Relaxed structures: Fm-3m Pt(111) on Pm-3m MgAu(100)

5 cells of Pt(111) on 3 of MgAu(100), with [1-21] along [011]; the film is strained by −0.8% and −4.5% in the plane and +3.7% along its normal. The learned potential PET-MAD placed the film on the substrate, for up to three pairs of terminations. DFT then relaxed up to 6 Å on each side of the interface, with the rest of the substrate held and the rest of the film rigid, and the same atoms of each slab alone.

The interface (Au12Mg12Pt30), relaxed in r2SCAN+rVV10:
54
Lattice="3.2533 3.2533 0 -6.5066 3.2533 0 0 0 38.4" pbc="T T F"
Au -1.629 1.624 6.557
Au 1.624 1.624 6.557
Au -1.629 4.878 6.557
Mg -3.256 3.252 8.021
Mg -0.003 3.252 8.021
Mg 3.251 3.252 8.021
Au -1.627 1.628 9.728
Au 1.627 1.628 9.728
Au -1.627 4.881 9.728
Mg 0 0 11.335
Mg -3.253 3.253 11.335
Mg 0 3.253 11.335
Au -1.617 1.636 12.959
Au 1.64 1.644 12.955
Au -1.643 4.859 12.956
Mg 0.029 0.029 14.591
Mg -3.291 3.218 14.587
Mg 0.02 3.27 14.594
Au -1.609 1.668 16.161
Au -1.695 4.813 16.185
Au -4.817 4.915 16.166
Mg 0.036 0.102 17.833
Mg 0.069 3.269 17.825
Mg -3.347 3.146 17.865
Pt -0.493 1.996 20.018
Pt 2.091 2.664 20.026
Pt -5.026 3.319 20.042
Pt 0.164 4.646 20.046
Pt -2.411 3.99 20.115
Pt -0.04 0.52 22.421
Pt -1.98 2.477 22.447
Pt 0.61 3.126 22.422
Pt -3.94 4.434 22.44
Pt -1.329 5.089 22.464
Pt -1.51 0.952 24.753
Pt 1.091 1.602 24.75
Pt -3.459 2.909 24.774
Pt -0.855 3.555 24.771
Pt -2.812 5.51 24.77
Pt -0.391 2.028 27.077
Pt 2.212 2.678 27.077
Pt -4.945 3.329 27.077
Pt -2.343 3.98 27.077
Pt 0.26 4.63 27.077
Pt 0.038 0.503 29.416
Pt -1.914 2.455 29.416
Pt 0.689 3.106 29.416
Pt -3.866 4.407 29.416
Pt -1.263 5.058 29.416
Pt -1.487 0.933 31.8
Pt 1.115 1.584 31.8
Pt -3.439 2.885 31.8
Pt -0.836 3.536 31.8
Pt -2.788 5.488 31.8

The strained slab of Fm-3m Pt(111) alone (Pt30), relaxed in r2SCAN+rVV10:
30
Lattice="3.2533 3.2533 0 -6.5066 3.2533 0 0 0 25.6" pbc="T T F"
Pt -1.299 0.914 6.937
Pt 1.304 1.565 6.937
Pt -3.251 2.866 6.937
Pt -0.648 3.517 6.937
Pt -2.6 5.469 6.937
Pt -0.674 2.154 9.319
Pt 1.929 2.804 9.319
Pt -5.228 3.455 9.319
Pt -2.626 4.106 9.319
Pt -0.023 4.756 9.319
Pt -0.899 0.835 11.656
Pt -2.851 2.787 11.656
Pt -0.249 3.437 11.656
Pt -4.803 4.738 11.656
Pt -2.201 5.389 11.656
Pt -0.382 2.084 14.017
Pt 2.22 2.735 14.017
Pt -4.937 3.386 14.017
Pt -2.334 4.036 14.017
Pt 0.268 4.687 14.017
Pt 0.047 0.56 16.356
Pt -1.905 2.512 16.356
Pt 0.697 3.163 16.356
Pt -3.857 4.464 16.356
Pt -1.255 5.115 16.356
Pt -1.479 0.99 18.74
Pt 1.124 1.641 18.74
Pt -3.431 2.942 18.74
Pt -0.828 3.593 18.74
Pt -2.78 5.545 18.74

The interface (Au12Mg12Pt30), relaxed in r2SCAN+rVV10:
54
Lattice="3.2533 3.2533 0 -6.5066 3.2533 0 0 0 38.4" pbc="T T F"
Mg -3.257 3.254 6.622
Mg -0.003 3.254 6.622
Mg 3.25 3.254 6.622
Au -1.628 1.627 8.097
Au 1.626 1.627 8.097
Au -1.628 4.881 8.097
Mg -0.001 0.002 9.792
Mg -3.254 3.255 9.792
Mg -0.001 3.255 9.792
Au -1.627 1.627 11.395
Au 1.627 1.627 11.395
Au -1.627 4.88 11.395
Mg -3.263 3.246 13.035
Mg 3.246 3.246 13.034
Mg 0.016 3.268 13.038
Au 1.608 1.609 14.658
Au -1.591 1.667 14.657
Au -1.646 4.856 14.659
Mg -3.277 3.21 16.264
Mg 3.215 3.234 16.259
Mg 0.06 3.317 16.293
Au -1.543 1.709 17.707
Au -4.894 4.816 17.69
Au -1.7 4.865 17.701
Pt 0.181 1.473 20.012
Pt -4.35 2.789 20.045
Pt -1.749 3.404 20.019
Pt -3.688 5.376 20.031
Pt 0.836 4.059 20.063
Pt -1.302 1.893 22.39
Pt 1.3 2.537 22.384
Pt -5.865 3.192 22.384
Pt -3.258 3.839 22.39
Pt -0.657 4.494 22.392
Pt -2.773 2.308 24.714
Pt -0.169 2.958 24.706
Pt 2.434 3.608 24.711
Pt -4.725 4.261 24.71
Pt -2.122 4.911 24.71
Pt 0.31 1.422 27.026
Pt -4.245 2.723 27.026
Pt -1.642 3.374 27.026
Pt 0.961 4.025 27.026
Pt -3.594 5.326 27.026
Pt -1.213 1.85 29.365
Pt 1.39 2.5 29.365
Pt -5.768 3.151 29.365
Pt -3.165 3.802 29.365
Pt -0.562 4.452 29.365
Pt -2.738 2.28 31.748
Pt -0.136 2.93 31.748
Pt 2.467 3.581 31.748
Pt -4.69 4.232 31.748
Pt -2.088 4.882 31.748
